Relaxed point defects in Ba3GaN3 (P63/m)

Each is one defect in a periodic cell, named by the atoms that it adds and removes. Nearby atoms may have rearranged, and its site needn't be the most stable one. Unless it was free, the lattice is the bulk crystal's, which may come from another functional.

One N vacancy (Ba36Ga12N35, net moment 0.7 μB), relaxed in r2SCAN:
83
Lattice="0 0 -11.5306 0 -13.878 0 -12.0187 6.939 0" pbc="T T T"
Ba -3.235 -9.306 -10.089
Ga -0.027 -9.266 -10.089
Ga -7.964 -9.217 -10.089
N -6.051 -9.069 -10.089
N -1.102 -7.673 -10.089
N -9.036 -7.647 -10.089
Ba -6.572 -6.435 -10.089
Ba -10.215 -4.99 -10.089
Ba -2.292 -4.897 -10.089
N -4.855 -4.085 -10.089
Ba -7.162 -2.516 -10.089
Ga -4.069 -2.358 -10.089
N -2.18 -2.16 -10.089
N -10.144 -2.109 -10.089
N -5.138 -0.778 -10.089
Ba -2.685 0.392 -10.089
Ba -10.66 0.489 -10.089
Ba -6.294 2.025 -10.089
N -8.784 2.947 -10.089
Ba -11.117 4.507 -10.089
N -3.175 -9.847 -7.257
Ba -5.737 -8.968 -7.19
Ba -9.412 -7.424 -7.217
Ba -1.386 -7.421 -7.209
N -6.91 -6.188 -7.191
N -9.906 -4.797 -7.23
N -1.901 -4.795 -7.205
Ga -8.005 -4.626 -7.207
Ga -0.002 -4.632 -7.203
Ba -4.895 -4.431 -7.199
N -7.209 -2.892 -7.2
Ba -9.743 -2.027 -7.223
Ba -1.705 -2.012 -7.221
Ba -5.416 -0.486 -7.2
N -10.926 0.741 -7.189
N -2.905 0.75 -7.209
N -5.901 2.149 -7.21
Ga -4.001 2.308 -7.23
Ba -8.916 2.5 -7.218
N -11.206 4.03 -7.215
Ba -0.881 -11.399 -7.102
N -0.806 -11.024 -4.324
Ba -3.132 -9.459 -4.324
Ga -0.004 -9.279 -4.324
N -6.103 -9.094 -4.324
N -9.104 -7.693 -4.324
N -1.117 -7.736 -4.324
Ba -6.612 -6.463 -4.324
Ba -10.258 -4.934 -4.324
Ba -2.285 -4.913 -4.324
N -4.816 -4.056 -4.324
Ba -7.127 -2.517 -4.324
Ga -4.016 -2.328 -4.324
N -10.13 -2.175 -4.324
N -2.116 -2.152 -4.324
N -5.114 -0.765 -4.324
Ba -2.647 0.447 -4.324
Ba -10.63 0.462 -4.324
Ba -6.298 2.018 -4.324
N -8.813 2.893 -4.324
Ba -11.122 4.426 -4.324
Ga -8.009 4.624 -4.324
Ba -0.881 -11.399 -1.546
Ba -5.737 -8.968 -1.458
N -6.91 -6.188 -1.457
N -10.926 0.741 -1.459
N -3.175 -9.847 -1.391
Ba -9.412 -7.424 -1.431
Ba -1.386 -7.421 -1.439
N -9.906 -4.797 -1.418
N -1.901 -4.795 -1.443
Ga -8.005 -4.626 -1.441
Ga -0.002 -4.632 -1.445
Ba -4.895 -4.431 -1.449
N -7.209 -2.892 -1.448
Ba -9.743 -2.027 -1.425
Ba -1.705 -2.012 -1.427
Ba -5.416 -0.486 -1.448
N -2.905 0.75 -1.439
N -5.901 2.149 -1.438
Ga -4.001 2.308 -1.418
Ba -8.916 2.5 -1.43
N -11.206 4.03 -1.433
